Relaxed structures: P63/mmc Nb2GaC(0001) on P63/mmc AuSn(10-10)

8 cells of Nb2GaC(0001) on 3 of AuSn(10-10), with [1-100] along [0001]; the film is strained by +4.0% and +3.2% in the plane and −3.7% along its normal. The learned potential PET-MAD placed the film on the substrate, for up to three pairs of terminations. DFT then relaxed up to 6 Å on each side of the interface, with the rest of the substrate held and the rest of the film rigid, and the same atoms of each slab alone.

The interface (24 Au, 16 C, 16 Ga, 32 Nb and 24 Sn atoms), relaxed in r2SCAN+rVV10:
112
Lattice="0 5.5855 0 -13.0029 0 0 0 0 40.32" pbc="T T F"
Sn -12.984 1.395 7.024
Sn -8.649 1.395 7.024
Sn -4.315 1.395 7.024
Au -10.816 2.8 8.166
Au -6.482 2.8 8.166
Au -2.148 2.8 8.166
Au -10.818 5.575 8.174
Au -6.484 5.575 8.174
Au -2.15 5.575 8.174
Sn -12.985 4.188 9.28
Sn -8.65 4.188 9.28
Sn -4.316 4.188 9.28
Sn -10.835 1.397 10.662
Sn -6.501 1.397 10.662
Sn -2.167 1.397 10.662
Au -8.669 0 11.821
Au -4.334 0 11.821
Au 0 0 11.821
Au -8.669 2.793 11.821
Au -4.334 2.793 11.821
Au 0 2.793 11.821
Sn -10.836 4.189 13.072
Sn -6.501 4.189 13.072
Sn -2.167 4.189 13.072
Sn -8.669 1.396 14.323
Sn -4.334 1.396 14.323
Sn 0 1.396 14.323
Au -2.171 2.817 15.438
Au -10.836 5.579 15.427
Au -6.499 5.574 15.43
Au -10.975 2.842 15.629
Au -6.375 2.837 15.623
Au -2.168 0.002 15.846
Sn -8.672 4.643 16.879
Sn -4.322 4.141 17.146
Sn -0.029 4.141 17.154
Sn -10.975 1.263 17.89
Sn -6.407 1.27 17.891
Sn -2.184 1.973 18.081
Au -8.693 2.614 18.584
Au -3.887 3.271 20.117
Au -0.502 3.274 20.118
Sn -10.661 3.696 20.134
Sn -6.729 3.701 20.134
Sn -2.197 5.551 20.102
Au -8.702 0.441 20.288
Au -12.076 0.632 20.277
Au -5.316 0.633 20.278
Nb -8.698 2.476 22.405
Nb -2.196 2.472 22.422
Nb -11.968 2.458 22.473
Nb -5.428 2.459 22.473
Nb -3.838 5.23 22.477
Nb -0.555 5.231 22.476
Nb -10.323 5.297 22.495
Nb -7.074 5.298 22.494
C -3.793 1.514 23.581
C -0.6 1.514 23.582
C -10.316 1.579 23.594
C -7.08 1.579 23.594
C -11.933 4.319 23.605
C -8.698 4.326 23.575
C -5.463 4.319 23.605
C -2.196 4.305 23.594
Nb -11.955 0.609 24.775
Nb -8.698 0.624 24.765
Nb -5.441 0.609 24.774
Nb -2.197 0.592 24.763
Nb -10.313 3.407 24.768
Nb -7.083 3.407 24.768
Nb -3.817 3.38 24.77
Nb -0.576 3.38 24.77
Ga -11.948 2.472 26.876
Ga -8.698 2.472 26.876
Ga -5.447 2.472 26.876
Ga -2.196 2.472 26.876
Ga -10.323 5.265 26.876
Ga -7.072 5.265 26.876
Ga -3.821 5.265 26.876
Ga -0.571 5.265 26.876
Nb -11.95 0.604 28.965
Nb -8.699 0.604 28.965
Nb -5.449 0.604 28.965
Nb -2.198 0.604 28.965
Nb -10.325 3.397 28.965
Nb -7.074 3.397 28.965
Nb -3.823 3.397 28.965
Nb -0.573 3.397 28.965
C -10.325 1.534 30.136
C -7.075 1.534 30.136
C -3.824 1.534 30.136
C -0.573 1.534 30.136
C -11.951 4.327 30.136
C -8.7 4.327 30.136
C -5.449 4.327 30.136
C -2.199 4.327 30.136
Nb -11.95 2.464 31.31
Nb -8.699 2.464 31.31
Nb -5.449 2.464 31.31
Nb -2.198 2.464 31.31
Nb -10.325 5.257 31.31
Nb -7.074 5.257 31.31
Nb -3.823 5.257 31.31
Nb -0.573 5.257 31.31
Ga -11.945 0.592 33.374
Ga -8.694 0.592 33.374
Ga -5.443 0.592 33.374
Ga -2.193 0.592 33.374
Ga -10.319 3.385 33.374
Ga -7.069 3.385 33.374
Ga -3.818 3.385 33.374
Ga -0.567 3.385 33.374

The strained slab of P63/mmc Nb2GaC(0001) alone (16 C, 16 Ga and 32 Nb atoms), relaxed in r2SCAN+rVV10:
64
Lattice="0 5.5855 0 -13.0029 0 0 0 0 24" pbc="T T F"
Nb -11.955 2.474 6.562
Nb -8.704 2.474 6.562
Nb -5.453 2.474 6.562
Nb -2.203 2.474 6.562
Nb -10.329 5.266 6.562
Nb -7.079 5.266 6.562
Nb -3.828 5.266 6.562
Nb -0.577 5.266 6.562
C -10.329 1.542 7.641
C -7.079 1.542 7.641
C -3.828 1.542 7.641
C -0.577 1.542 7.641
C -11.955 4.335 7.641
C -8.704 4.335 7.641
C -5.453 4.335 7.641
C -2.203 4.335 7.641
Nb -11.955 0.613 8.833
Nb -8.704 0.613 8.833
Nb -5.453 0.613 8.833
Nb -2.203 0.613 8.833
Nb -10.329 3.405 8.833
Nb -7.079 3.405 8.833
Nb -3.828 3.405 8.833
Nb -0.577 3.405 8.833
Ga -11.954 2.478 10.939
Ga -8.704 2.478 10.939
Ga -5.453 2.478 10.939
Ga -2.202 2.478 10.939
Ga -10.329 5.271 10.939
Ga -7.078 5.271 10.939
Ga -3.827 5.271 10.939
Ga -0.577 5.271 10.939
Nb -11.956 0.61 13.028
Nb -8.705 0.61 13.028
Nb -5.454 0.61 13.028
Nb -2.204 0.61 13.028
Nb -10.331 3.402 13.028
Nb -7.08 3.402 13.028
Nb -3.829 3.402 13.028
Nb -0.578 3.402 13.028
C -10.331 1.54 14.198
C -7.081 1.54 14.198
C -3.83 1.54 14.198
C -0.579 1.54 14.198
C -11.957 4.332 14.198
C -8.706 4.332 14.198
C -5.455 4.332 14.198
C -2.204 4.332 14.198
Nb -11.956 2.47 15.373
Nb -8.705 2.47 15.373
Nb -5.455 2.47 15.373
Nb -2.204 2.47 15.373
Nb -10.331 5.263 15.373
Nb -7.08 5.263 15.373
Nb -3.829 5.263 15.373
Nb -0.578 5.263 15.373
Ga -11.951 0.597 17.437
Ga -8.7 0.597 17.437
Ga -5.449 0.597 17.437
Ga -2.199 0.597 17.437
Ga -10.325 3.39 17.437
Ga -7.075 3.39 17.437
Ga -3.824 3.39 17.437
Ga -0.573 3.39 17.437

The interface (24 Au, 16 C, 16 Ga, 32 Nb and 24 Sn atoms), relaxed in r2SCAN+rVV10:
112
Lattice="0 5.5855 0 -13.0029 0 0 0 0 40.32" pbc="T T F"
Sn -12.984 1.395 7.181
Sn -8.649 1.395 7.181
Sn -4.315 1.395 7.181
Au -10.816 2.8 8.324
Au -6.482 2.8 8.324
Au -2.148 2.8 8.324
Au -10.818 5.575 8.331
Au -6.484 5.575 8.331
Au -2.15 5.575 8.331
Sn -12.985 4.188 9.437
Sn -8.65 4.188 9.437
Sn -4.316 4.188 9.437
Sn -10.835 1.397 10.82
Sn -6.501 1.397 10.82
Sn -2.167 1.397 10.82
Au -8.669 0 11.978
Au -4.334 0 11.978
Au 0 0 11.978
Au -8.669 2.793 11.978
Au -4.334 2.793 11.978
Au 0 2.793 11.978
Sn -10.836 4.189 13.23
Sn -6.501 4.189 13.23
Sn -2.167 4.189 13.23
Sn -8.669 1.396 14.481
Sn -4.334 1.396 14.481
Sn 0 1.396 14.481
Au -6.593 2.785 15.709
Au -2.077 2.784 15.709
Au -10.834 2.876 15.745
Au -6.445 5.57 15.707
Au -2.222 5.569 15.708
Au -10.837 0.067 15.763
Sn -4.334 3.98 16.867
Sn -8.653 4.309 17.016
Sn -0.015 4.306 17.016
Sn -6.519 1.38 18.152
Sn -2.143 1.378 18.153
Sn -10.832 1.57 18.22
Au -4.332 0.009 19.075
Au -4.33 2.752 19.53
Au -8.421 2.866 19.469
Au -0.243 2.869 19.473
Au -12.917 0.149 19.602
Au -8.746 0.146 19.604
Sn -10.833 4.145 20.238
Sn -6.355 4.3 20.595
Sn -2.307 4.301 20.595
Ga -12.449 0.257 22.245
Ga -9.199 0.253 22.245
Ga -4.325 2.76 22.193
Ga -7.911 2.752 22.265
Ga -0.736 2.755 22.263
Ga -5.971 0.57 22.386
Ga -2.671 0.573 22.387
Ga -10.821 2.8 22.428
Nb -5.955 3.934 24.328
Nb -2.688 3.934 24.328
Nb -10.823 1.115 24.444
Nb -7.596 1.141 24.438
Nb -4.322 1.149 24.423
Nb -1.046 1.141 24.438
Nb -12.45 3.94 24.408
Nb -9.196 3.94 24.408
C -4.321 4.838 25.519
C -12.436 2.077 25.595
C -9.21 2.077 25.596
C -5.957 2.094 25.557
C -2.686 2.094 25.556
C -10.823 4.846 25.597
C -7.561 4.853 25.563
C -1.082 4.853 25.562
Nb -5.939 0.197 26.729
Nb -2.704 0.197 26.729
Nb -7.562 3.007 26.748
Nb -4.321 3.01 26.728
Nb -1.081 3.007 26.748
Nb -12.453 0.199 26.767
Nb -9.193 0.199 26.767
Nb -10.823 3.001 26.767
Ga -10.824 1.131 28.833
Ga -7.573 1.131 28.833
Ga -4.323 1.131 28.833
Ga -1.072 1.131 28.833
Ga -12.449 3.924 28.833
Ga -9.199 3.924 28.833
Ga -5.948 3.924 28.833
Ga -2.697 3.924 28.833
Nb -12.445 0.208 30.947
Nb -9.194 0.208 30.947
Nb -5.943 0.208 30.947
Nb -2.693 0.208 30.947
Nb -10.819 3.001 30.947
Nb -7.569 3.001 30.947
Nb -4.318 3.001 30.947
Nb -1.067 3.001 30.947
C -12.445 2.072 32.076
C -9.195 2.072 32.076
C -5.944 2.072 32.076
C -2.693 2.072 32.076
C -10.82 4.865 32.076
C -7.569 4.865 32.076
C -4.319 4.865 32.076
C -1.068 4.865 32.076
Nb -10.819 1.141 33.208
Nb -7.569 1.141 33.208
Nb -4.318 1.141 33.208
Nb -1.067 1.141 33.208
Nb -12.445 3.933 33.208
Nb -9.194 3.933 33.208
Nb -5.943 3.933 33.208
Nb -2.693 3.933 33.208

The strained slab of P63/mmc Nb2GaC(0001) alone (16 C, 16 Ga and 32 Nb atoms), relaxed in r2SCAN+rVV10:
64
Lattice="0 5.5855 0 -13.0029 0 0 0 0 24" pbc="T T F"
Ga -12.446 0.204 6.557
Ga -9.195 0.204 6.557
Ga -5.945 0.204 6.557
Ga -2.694 0.204 6.557
Ga -10.821 2.997 6.557
Ga -7.57 2.997 6.557
Ga -4.319 2.997 6.557
Ga -1.069 2.997 6.557
Nb -10.821 1.129 8.639
Nb -7.57 1.129 8.639
Nb -4.32 1.129 8.639
Nb -1.069 1.129 8.639
Nb -12.446 3.922 8.639
Nb -9.196 3.922 8.639
Nb -5.945 3.922 8.639
Nb -2.694 3.922 8.639
C -12.446 2.06 9.816
C -9.196 2.06 9.816
C -5.945 2.06 9.816
C -2.694 2.06 9.816
C -10.821 4.853 9.816
C -7.57 4.853 9.816
C -4.32 4.853 9.816
C -1.069 4.853 9.816
Nb -12.446 0.198 10.991
Nb -9.196 0.198 10.991
Nb -5.945 0.198 10.991
Nb -2.694 0.198 10.991
Nb -10.821 2.99 10.991
Nb -7.57 2.99 10.991
Nb -4.319 2.99 10.991
Nb -1.069 2.99 10.991
Ga -10.824 1.121 13.064
Ga -7.573 1.121 13.064
Ga -4.322 1.121 13.064
Ga -1.071 1.121 13.064
Ga -12.449 3.914 13.064
Ga -9.198 3.914 13.064
Ga -5.947 3.914 13.064
Ga -2.697 3.914 13.064
Nb -12.444 0.198 15.178
Nb -9.194 0.198 15.178
Nb -5.943 0.198 15.178
Nb -2.692 0.198 15.178
Nb -10.819 2.991 15.178
Nb -7.568 2.991 15.178
Nb -4.317 2.991 15.178
Nb -1.067 2.991 15.178
C -12.445 2.062 16.306
C -9.194 2.062 16.306
C -5.944 2.062 16.306
C -2.693 2.062 16.306
C -10.82 4.855 16.306
C -7.569 4.855 16.306
C -4.318 4.855 16.306
C -1.067 4.855 16.306
Nb -10.819 1.131 17.439
Nb -7.568 1.131 17.439
Nb -4.317 1.131 17.439
Nb -1.067 1.131 17.439
Nb -12.444 3.923 17.439
Nb -9.193 3.923 17.439
Nb -5.943 3.923 17.439
Nb -2.692 3.923 17.439
